Relaxed surfaces of Cu5GaSi2Se8 (P1)

Miller indices refer to the conventional cell with roughly a = 10.9 Å, b = 11.8 Å, c = 7.9 Å, alpha = 90.0°, beta = 89.9°, gamma = 90.0°. A slab's termination, or an adsorbate's site, needn't be the most stable one. Unless it was free, the lattice is the bulk crystal's, which may come from another functional.

A (1-11) slab (30 Cu, 6 Ga, 48 Se and 12 Si atoms), relaxed in r2SCAN with the first 36 atoms held:
96
Lattice="13.4734 0 0 -4.5729 13.3742 0 0 0 25.3938" pbc="T T F"
Cu 5.556 5.699 10.835
Cu 6.59 12.371 10.833
Cu -1.161 5.687 10.853
Ga -0.095 12.326 10.875
Se 5.516 10.229 11.037
Se 4.454 3.562 11.083
Se -1.264 10.187 11.072
Se 11.194 3.609 11.171
Cu 2.172 3.906 11.728
Cu 8.908 3.93 11.737
Cu -3.554 10.632 11.741
Cu 3.239 10.574 11.733
Se 1.058 1.801 11.996
Se 7.813 1.795 12.025
Se 2.149 8.479 12.028
Se 8.931 8.524 12.117
Cu 12.246 2.138 12.692
Cu 5.526 2.15 12.671
Cu -0.114 8.825 12.723
Cu 6.64 8.841 12.689
Se 5.482 6.783 12.938
Se 11.158 0.026 13.015
Se -1.191 6.705 13.047
Se 4.403 0.045 13.058
Cu 2.096 0.416 13.627
Cu 8.886 0.426 13.681
Cu 3.269 7.113 13.675
Cu 10.013 7.123 13.71
Se 2.061 5.015 13.922
Se 8.851 5.007 13.92
Se 3.083 11.725 13.895
Se -3.618 11.71 13.953
Si 7.585 12.12 14.587
Si -0.152 5.551 14.685
Ga 6.506 5.576 14.677
Si 0.925 12.114 14.684
Se 10.277 3.492 6.99
Se 4.488 10.031 7.183
Se 3.635 3.566 7.32
Se -2.149 10.346 7.326
Cu 10.759 5.478 7.918
Cu 4.935 12.031 8.067
Se 7.63 8.683 8.239
Se 0.096 1.934 8.285
Se 6.68 2.019 8.346
Se 1.001 8.643 8.327
Cu 8.475 3.97 8.379
Cu 9.28 10.398 8.505
Cu 2.551 10.46 8.453
Cu 1.655 3.728 8.553
Si -1.234 9.194 8.92
Si 4.464 2.544 9.048
Ga 11.294 2.672 8.986
Si 5.471 9.099 9.041
Se 3.3 0.363 9.21
Se 4.321 7.026 9.193
Se 9.934 0.452 9.34
Se -2.322 7.155 9.389
Si 1.028 0.72 9.995
Si 7.749 0.84 9.999
Si 2.141 7.415 10.014
Ga 8.736 7.457 10.029
Se 7.774 5.282 10.137
Se 1.1 5.378 10.127
Se 2.192 12.061 10.116
Se 8.868 12.071 10.132
Se 5.321 3.398 14.746
Se 6.421 10.152 14.741
Se 12.204 3.415 14.784
Se -0.299 10.087 14.756
Si 9.954 3.736 15.561
Se 2.026 1.726 15.67
Si 3.162 3.725 15.661
Si -2.51 10.433 15.679
Cu 6.558 1.711 15.763
Se 8.898 1.697 15.754
Se 3.184 8.329 15.768
Cu 0.878 8.389 15.84
Se 9.954 8.392 15.833
Cu 7.641 8.569 15.892
Ga 4.141 10.519 15.866
Se 12.205 0.014 16.513
Se 0.972 13.171 16.642
Se -0.058 6.443 16.73
Cu -1.42 13.339 16.693
Cu 11.045 6.559 16.768
Se 6.477 6.751 16.787
Cu 4.098 6.511 16.883
Cu 5.295 13.255 16.932
Ga -0.028 2.58 17.28
Cu 8.294 5.598 17.393
Cu -4.101 12.249 17.352
Se 10.233 4.532 17.674
Se 3.146 4.568 17.674
Se -2.115 11.305 17.731
Se 4.164 11.559 17.91

A (010) slab (15 Cu, 3 Ga, 24 Se and 6 Si atoms), relaxed in r2SCAN with the first 16 atoms held:
48
Lattice="7.8421 0 0 -0.0264 10.937 0 0 0 24.07" pbc="T T F"
Ga 0.21 0.038 10.957
Cu 3.906 0.034 11.028
Se 2.038 1.512 11.022
Cu 0 5.502 10.998
Si 4.107 5.499 11.007
Se 5.89 6.886 11.024
Se 5.932 1.407 11.095
Se 2.063 6.805 11.095
Si 5.975 2.686 13.011
Se 0.018 4.098 12.981
Se 4.038 4.09 12.952
Cu 5.852 8.2 13.008
Si 2.063 8.266 12.96
Se 0.089 9.503 12.992
Se 3.892 9.595 13.035
Cu 2.005 2.706 13.055
Se 5.783 6.82 6.753
Se 2.071 1.508 6.899
Se 1.713 6.987 6.91
Se 5.988 1.578 6.988
Cu 0.112 0.513 7.718
Ga 4.036 0.476 7.668
Cu 3.735 6.126 7.774
Si 7.654 6.165 7.794
Cu 6.123 8.021 8.787
Cu 1.962 2.732 8.909
Cu 2.17 8.231 8.916
Cu 5.873 2.852 8.977
Se 0.011 4.244 8.985
Se 0.13 9.54 9.076
Se 4.145 9.533 9.108
Se 3.89 4.219 9.182
Se 6.042 1.374 14.862
Se 1.923 6.93 14.884
Se 2.212 1.27 15.04
Ga 7.702 5.563 14.974
Cu 3.659 5.176 15.119
Se 5.639 6.878 15.062
Cu 0.192 10.848 15.06
Cu 4.188 10.686 15.217
Si 2.245 3.35 15.928
Si 5.645 8.983 16.133
Cu 5.986 3.215 16.346
Cu 1.724 8.839 16.321
Se 0.265 4.17 16.917
Se 7.539 9.697 17.126
Se 3.988 4.062 17.22
Se 3.779 9.518 17.292
